Relaxed surfaces of TaMo5 (C2/m)

Miller indices refer to the conventional cell with roughly a = 10.0 Å, b = 3.1 Å, c = 6.3 Å, beta = 108.4°. A slab's termination, or an adsorbate's site, needn't be the most stable one. Unless it was free, the lattice is the bulk crystal's, which may come from another functional.

A (11-1) slab (25 Mo and 5 Ta atoms), relaxed in PBEsol with the first 12 atoms held:
30
Lattice="5.2275 0 0 2.3758 6.4464 0 0 0 28.3708" pbc="T T F"
Ta 3.328 2.24 11.632
Mo 6.164 3.512 12.087
Mo 3.818 4.785 12.557
Mo 6.655 6.024 13.026
Mo 1.888 0.815 13.495
Mo 4.77 2.089 13.965
Ta 2.378 3.36 14.42
Mo 5.214 4.632 14.875
Mo 2.868 5.906 15.345
Mo 3.329 0.697 15.814
Mo 0.939 1.936 16.283
Mo 3.82 3.209 16.753
Mo 3.296 3.896 7.698
Mo 6.253 4.994 8.073
Mo 3.873 6.262 8.445
Ta 4.322 1.088 8.799
Mo 1.901 2.369 9.288
Mo 4.759 3.657 9.762
Mo 2.351 4.916 10.263
Mo 5.202 6.145 10.7
Mo 0.482 0.978 11.159
Ta 6.655 4.47 17.229
Mo 4.266 5.758 17.674
Mo 4.767 0.57 18.108
Mo 2.381 1.812 18.627
Mo 5.199 3.048 19.057
Mo 2.842 4.421 19.523
Ta 5.659 5.609 19.991
Mo 0.863 0.449 20.312
Mo 3.808 1.63 20.679

A (110) slab (25 Mo and 5 Ta atoms), relaxed in PBEsol:
30
Lattice="5.2275 0 0 -1.902 6.0118 0 0 0 28.8438" pbc="T T F"
Mo 1.352 2.113 7.654
Mo 0.397 5.046 7.652
Ta 5.219 0.001 8.399
Mo -0.882 3.027 8.434
Mo 2.825 0.916 9.42
Mo 1.887 3.884 9.43
Mo 0.476 1.818 10.459
Mo -0.471 4.799 10.458
Mo 3.317 2.702 11.423
Ta 2.368 5.711 11.42
Mo 1.884 0.613 12.432
Mo 0.933 3.587 12.43
Mo -0.464 1.526 13.433
Mo -1.41 4.495 13.428
Mo 2.377 2.405 14.422
Ta 1.426 5.411 14.422
Mo 0.936 0.315 15.416
Mo -0.01 3.283 15.411
Mo 3.821 1.223 16.414
Mo 2.871 4.197 16.412
Mo 1.437 2.108 17.421
Ta 0.485 5.11 17.424
Mo -0.002 0.011 18.386
Mo 4.278 2.992 18.385
Mo 2.867 0.926 19.414
Mo 1.929 3.894 19.424
Mo 0.409 1.783 20.41
Ta -0.465 4.809 20.445
Mo 3.402 2.697 21.19
Mo 2.456 5.775 21.192

A (511) slab (35 Mo and 7 Ta atoms), relaxed in PBEsol with the first 16 atoms held:
42
Lattice="7.049 0 0 -2.1111 9.08 0 0 0 24.9584" pbc="T T F"
Ta 0.706 4.267 10.636
Mo -0.016 1.629 10.886
Mo 4.217 8.101 11.103
Mo 3.526 5.47 11.37
Mo 2.835 2.84 11.637
Mo 2.13 0.232 11.854
Ta -0.702 6.674 12.104
Mo 5.625 4.035 12.354
Mo 4.92 1.427 12.57
Mo 2.118 7.877 12.838
Mo 1.427 5.246 13.105
Mo 0.722 2.638 13.321
Ta 0 0 13.572
Mo 4.216 6.442 13.822
Mo 3.511 3.834 14.038
Mo 2.82 1.203 14.305
Mo 4.381 2.026 7.693
Ta 1.459 8.605 7.829
Mo 0.751 5.911 8.148
Mo -0.035 3.363 8.311
Mo 6.337 0.719 8.533
Mo 3.544 7.166 8.782
Mo 2.837 4.564 8.983
Ta 2.11 1.89 9.127
Mo -0.713 8.319 9.419
Mo 5.634 5.728 9.626
Mo 4.94 3.077 9.899
Mo 4.229 0.423 10.191
Mo 1.422 6.908 10.377
Mo 0.012 7.656 14.56
Mo -0.71 5.047 14.751
Ta 5.647 2.398 15.069
Mo 2.789 8.822 15.289
Mo 2.094 6.219 15.513
Mo 1.412 3.571 15.782
Mo 0.722 0.865 15.998
Mo 4.904 7.384 16.157
Ta 4.2 4.749 16.483
Mo 3.423 2.109 16.582
Mo 0.649 8.615 16.791
Mo -0.057 5.911 17.011
Mo -0.607 3.522 17.295

A (22-1) slab (35 Mo and 7 Ta atoms), relaxed in PBEsol with the first 18 atoms held:
42
Lattice="5.2275 0 0 0.4738 12.0982 0 0 0 24.5639" pbc="T T F"
Mo 0.49 2.263 10.423
Ta 2.376 6.273 10.422
Mo 4.262 10.282 10.421
Mo 3.327 3.36 11.165
Mo 5.212 7.405 11.158
Mo 1.916 11.413 11.172
Ta 4.278 0.448 11.908
Mo 0.936 4.457 11.907
Mo 2.866 8.536 11.909
Mo 1.886 1.58 12.644
Mo 3.818 5.588 12.657
Mo 0.475 9.633 12.651
Mo 4.768 2.711 13.394
Ta 1.426 6.72 13.393
Mo 3.312 10.73 13.392
Mo 2.377 3.808 14.136
Mo 4.262 7.853 14.129
Mo 0.966 11.861 14.143
Mo 1.413 1.912 7.632
Ta 3.353 5.802 7.607
Mo 5.157 9.804 7.649
Mo 4.392 2.875 8.291
Mo 0.993 6.931 8.263
Mo 2.949 10.9 8.281
Mo 1.92 3.993 8.939
Ta 0.495 12.097 8.9
Mo 3.843 8.065 8.951
Mo 2.838 1.124 9.636
Mo 1.427 9.181 9.627
Mo 4.784 5.145 9.653
Ta 3.309 0.904 14.923
Mo 5.205 4.915 14.91
Mo 1.895 8.993 14.901
Mo 2.844 6.09 15.648
Mo 4.725 10.084 15.635
Mo 0.891 2.019 15.652
Mo 3.681 3.224 16.262
Ta 0.425 7.196 16.347
Mo 2.23 11.235 16.288
Mo 4.866 0.149 16.933
Mo 1.458 4.22 16.878
Mo 3.291 8.344 16.887

A (11-1) slab (50 Mo and 10 Ta atoms), relaxed in PBEsol:
60
Lattice="5.2275 0 0 -0.4759 12.8928 0 0 0 28.8397" pbc="T T F"
Mo 0.465 10.362 7.701
Mo 0.957 5.076 8.146
Mo 3.424 11.45 8.105
Mo 3.909 6.272 8.524
Mo 1.012 12.717 8.466
Ta 4.322 1.095 8.83
Ta 1.476 7.549 8.828
Mo 1.886 2.34 9.329
Mo 4.295 8.783 9.269
Mo 4.78 3.668 9.775
Mo 1.91 10.106 9.773
Mo 2.372 4.898 10.202
Mo 4.736 11.372 10.279
Mo -0.019 6.152 10.723
Mo 2.363 12.593 10.72
Mo 0.495 0.977 11.162
Mo 2.862 7.412 11.17
Ta 3.332 2.251 11.605
Ta 0.474 8.69 11.62
Mo 0.932 3.524 12.09
Mo 3.319 9.957 12.098
Mo 3.819 4.786 12.575
Mo 0.978 11.233 12.572
Mo 1.44 6.024 13.023
Mo 3.819 12.479 13.044
Mo 1.899 0.823 13.496
Mo 4.273 7.26 13.503
Mo 4.779 2.088 13.957
Mo 1.924 8.533 13.971
Ta 2.378 3.36 14.42
Ta 4.754 9.807 14.42
Mo -0.023 4.633 14.882
Mo 2.357 11.081 14.869
Mo 2.857 5.898 15.344
Mo 0.008 12.353 15.337
Mo 3.317 0.697 15.817
Mo 0.462 7.135 15.795
Mo 0.938 1.935 16.264
Mo 3.303 8.381 16.268
Mo 3.825 3.197 16.75
Mo 0.962 9.657 16.742
Ta 1.425 4.47 17.234
Ta 3.806 10.923 17.219
Mo 4.261 5.744 17.677
Mo 1.419 12.202 17.669
Mo 4.776 0.569 18.117
Mo 1.918 7.021 18.12
Mo 2.385 1.823 18.638
Mo 4.772 8.242 18.561
Mo -0.023 3.053 19.064
Mo 2.371 9.508 19.067
Mo 2.871 4.381 19.51
Mo -0.014 10.831 19.571
Ta 0.435 5.626 20.01
Ta 2.805 12.064 20.012
Mo 0.848 0.449 20.316
Mo 3.268 6.897 20.374
Mo 3.8 1.645 20.694
Mo 0.857 8.163 20.734
Mo 3.815 9.252 21.139

A (11-4) slab (40 Mo and 8 Ta atoms), relaxed in PBEsol:
48
Lattice="5.2275 0 0 -0.4733 12.8891 0 0 0 26.5559" pbc="T T F"
Mo 2.986 10.4 7.677
Mo -0.116 9.22 8.097
Ta 2.346 7.981 8.445
Mo 0.041 1.455 8.585
Mo 2.292 0.343 8.951
Mo 4.739 6.737 8.969
Mo 4.246 11.909 9.308
Mo 1.877 5.47 9.416
Mo 4.256 4.242 9.827
Ta 1.431 10.655 9.77
Mo 1.423 2.981 10.193
Mo 3.813 9.35 10.322
Mo 3.795 1.698 10.642
Mo 0.931 8.1 10.764
Ta 0.972 0.417 11.202
Mo 3.311 6.849 11.196
Mo 0.483 5.604 11.628
Mo 2.887 12.042 11.668
Mo 2.849 4.328 12.094
Mo 0 10.762 12.149
Ta 0.011 3.079 12.571
Mo 2.382 9.52 12.584
Mo 2.4 1.828 13.052
Mo 4.775 8.267 13.061
Mo 4.736 0.553 13.495
Mo 1.882 6.993 13.504
Ta 4.271 5.741 13.985
Mo 1.428 12.189 13.972
Mo 3.809 10.947 14.407
Mo 1.434 4.492 14.462
Mo 3.8 3.216 14.928
Mo 0.922 9.667 14.888
Mo 0.971 1.971 15.36
Ta 3.311 8.403 15.353
Mo 3.352 0.72 15.792
Mo 0.488 7.123 15.914
Mo -0.003 12.359 16.234
Mo 2.86 5.839 16.363
Mo 0.027 4.578 16.729
Ta 2.379 11.054 16.786
Mo 2.406 3.351 17.14
Mo 4.791 9.801 17.248
Mo 4.772 2.083 17.586
Mo 1.991 8.477 17.605
Mo 4.242 7.365 17.971
Ta 1.936 0.84 18.111
Mo 3.926 12.489 18.458
Mo 0.823 11.309 18.879

A (511) slab (70 Mo and 14 Ta atoms), relaxed in PBEsol:
84
Lattice="9.3222 0 0 3.1926 13.7317 0 0 0 25.175" pbc="T T F"
Ta 12.492 13.71 7.639
Mo 6.958 1.223 7.92
Mo 8.487 8.151 7.963
Mo 4.534 2.612 8.089
Mo 6.112 9.464 8.126
Mo 2.201 3.774 8.39
Mo 3.725 10.651 8.354
Mo 10.707 11.967 8.527
Mo 9.099 5.1 8.59
Mo 6.73 6.369 8.787
Mo 8.335 13.204 8.771
Ta 2.704 0.786 8.884
Ta 4.3 7.651 8.914
Mo 9.606 2.117 9.173
Mo 11.223 8.981 9.184
Mo 7.246 3.393 9.353
Mo 8.83 10.235 9.362
Mo 4.81 4.661 9.635
Mo 6.387 11.512 9.64
Mo 2.388 5.945 9.907
Mo 3.976 12.825 9.923
Mo 9.336 7.237 10.116
Mo 7.713 0.363 10.157
Ta 5.299 1.666 10.382
Ta 6.884 8.527 10.413
Mo 2.905 2.953 10.63
Mo 4.494 9.816 10.652
Mo 9.844 4.252 10.857
Mo 11.448 11.112 10.862
Mo 7.441 5.529 11.101
Mo 9.022 12.379 11.093
Mo 5.021 6.787 11.379
Mo 6.618 13.652 11.373
Mo 1.065 1.185 11.594
Mo 2.661 8.05 11.567
Ta 7.985 2.503 11.841
Ta 9.575 9.362 11.837
Mo 5.583 3.803 12.079
Mo 7.167 10.664 12.093
Mo 3.191 5.063 12.309
Mo 4.793 11.926 12.33
Mo 10.118 6.328 12.587
Mo 11.714 13.194 12.587
Mo 6.121 0.73 12.845
Mo 7.723 7.592 12.866
Mo 3.747 1.992 13.082
Mo 5.331 8.852 13.096
Ta 1.339 3.294 13.338
Ta 2.929 10.152 13.334
Mo 8.252 4.605 13.608
Mo 9.849 11.471 13.581
Mo 5.892 5.868 13.796
Mo 7.489 12.735 13.802
Mo 1.892 0.277 14.082
Mo 3.473 7.127 14.074
Mo 8.788 1.543 14.313
Mo 10.392 8.404 14.318
Mo 6.42 2.84 14.523
Mo 8.009 9.702 14.545
Ta 4.03 4.128 14.762
Ta 5.615 10.99 14.793
Mo 3.2 12.293 15.018
Mo 1.578 5.418 15.059
Mo 8.526 6.711 15.268
Mo 10.13 13.562 15.252
Mo 4.526 1.144 15.535
Mo 6.104 7.994 15.54
Mo 2.084 2.42 15.813
Mo 3.668 9.263 15.822
Mo 9.013 3.674 15.991
Mo 10.63 10.538 16.002
Ta 6.614 5.005 16.261
Ta 8.21 11.87 16.291
Mo 4.184 6.287 16.388
Mo 5.771 13.184 16.404
Mo 0.207 0.688 16.648
Mo 1.815 7.556 16.585
Mo 7.189 2.004 16.821
Mo 8.713 8.881 16.785
Mo 4.802 3.192 17.049
Mo 6.38 10.044 17.086
Mo 2.427 4.505 17.212
Mo 3.956 11.432 17.255
Ta 10.936 12.677 17.536

A (22-1) slab (70 Mo and 14 Ta atoms), relaxed in PBEsol:
84
Lattice="5.2275 0 0 0.9477 24.1964 0 0 0 25.301" pbc="T T F"
Mo 1.825 14.006 7.642
Ta 3.804 17.91 7.626
Mo 5.709 21.945 7.705
Mo 4.843 14.955 8.318
Mo 1.437 19.033 8.284
Mo 3.438 23.004 8.339
Mo 4.231 2.971 8.416
Mo 0.818 7.005 8.363
Mo 2.804 10.915 8.389
Ta 0.483 12.081 8.887
Mo 2.357 16.098 8.94
Ta 1 24.193 8.925
Mo 3.952 8.039 9.015
Mo 4.305 20.169 8.974
Mo 2.019 3.936 9.051
Mo 3.278 13.214 9.633
Mo 2.861 1.095 9.65
Mo 4.792 5.158 9.656
Mo 1.443 9.193 9.656
Mo 5.235 17.252 9.658
Mo 1.897 21.292 9.669
Mo 0.467 2.269 10.398
Ta 2.374 6.269 10.375
Mo 4.256 10.278 10.387
Mo 0.946 14.354 10.443
Ta 2.835 18.385 10.447
Mo 4.729 22.392 10.463
Mo 3.297 3.368 11.179
Mo 5.202 7.417 11.172
Mo 1.894 11.425 11.186
Mo 3.777 15.458 11.176
Mo 5.671 19.508 11.172
Mo 2.382 23.523 11.167
Ta 4.278 0.461 11.908
Mo 0.912 4.461 11.906
Mo 2.855 8.541 11.888
Ta 4.748 12.539 11.891
Mo 1.395 16.562 11.918
Mo 3.333 20.639 11.948
Mo 1.898 1.577 12.65
Mo 0.465 9.62 12.638
Mo 2.363 13.673 12.645
Mo 3.806 5.591 12.651
Mo 4.288 17.691 12.656
Mo 0.959 21.744 12.663
Mo 4.792 2.707 13.395
Ta 1.426 6.707 13.393
Mo 3.319 10.726 13.353
Mo 5.257 14.803 13.383
Ta 1.903 18.825 13.41
Mo 3.797 22.823 13.413
Mo 2.407 3.8 14.122
Mo 4.27 7.841 14.134
Mo 0.981 11.856 14.129
Mo 2.875 15.907 14.125
Mo 4.757 19.939 14.115
Mo 1.45 23.948 14.129
Mo 1.922 8.973 14.838
Ta 3.33 0.899 14.926
Mo 5.237 4.899 14.903
Ta 3.817 12.979 14.854
Mo 5.705 17.011 14.858
Mo 2.395 21.087 14.914
Mo 0.912 2.01 15.645
Mo 4.754 10.072 15.632
Mo 1.417 14.113 15.643
Mo 5.209 22.172 15.645
Mo 2.843 6.073 15.651
Mo 3.373 18.15 15.668
Mo 3.685 3.232 16.25
Mo 2.347 11.195 16.327
Mo 2.7 23.325 16.286
Ta 0.424 7.172 16.376
Mo 4.295 15.266 16.361
Ta 0.941 19.283 16.414
Mo 4.886 0.163 16.938
Mo 1.473 4.197 16.885
Mo 3.848 20.449 16.912
Mo 3.213 8.36 16.962
Mo 5.215 12.332 17.017
Mo 1.808 16.409 16.983
Mo 0.942 9.419 17.596
Ta 2.847 13.455 17.675
Mo 4.827 17.358 17.659

A (001) slab (15 Mo and 3 Ta atoms), relaxed in PBEsol with the first 8 atoms held:
18
Lattice="3.1511 0 0 -1.5755 4.9844 0 0 0 31.8708" pbc="T T F"
Mo 1.576 1.012 12.458
Mo 1.576 3.987 13.432
Mo 0 1.978 14.406
Mo 1.576 0.016 15.412
Ta 1.576 2.99 16.422
Mo 0 0.979 17.433
Mo 0 4.002 18.439
Mo 1.576 1.992 19.413
Mo 0 0.918 7.656
Mo -0.001 4.053 8.41
Mo 1.575 2.019 9.398
Ta 1.575 4.977 10.454
Mo 0 2.963 11.449
Mo 1.575 4.978 20.387
Mo 0 3.007 21.374
Ta 1.576 0.986 22.43
Mo 1.576 3.905 23.404
Mo 0.001 2.155 24.226
